Relaxed surfaces of GeSiBr (P63/mmc)

Miller indices refer to the conventional cell with roughly a = 4.0 Å, c = 23.1 Å. A slab's termination, or an adsorbate's site, needn't be the most stable one. Unless it was free, the lattice is the bulk crystal's, which may come from another functional.

A (0001) slab (4 Br, 4 Ge and 4 Si atoms), relaxed in r2SCAN+rVV10:
12
Lattice="3.9295 0 0 -1.9648 3.4031 0 0 0 33.7896" pbc="T T F"
Br 0 2.269 6.952
Si 0 2.269 9.178
Ge 0 0 9.947
Ge 0 0 12.412
Si 0 2.269 13.18
Br 0 2.269 15.408
Br 1.965 1.134 18.381
Si 1.965 1.134 20.609
Ge 0 0 21.377
Ge 0 0 23.843
Si 1.965 1.134 24.612
Br 1.965 1.134 26.837
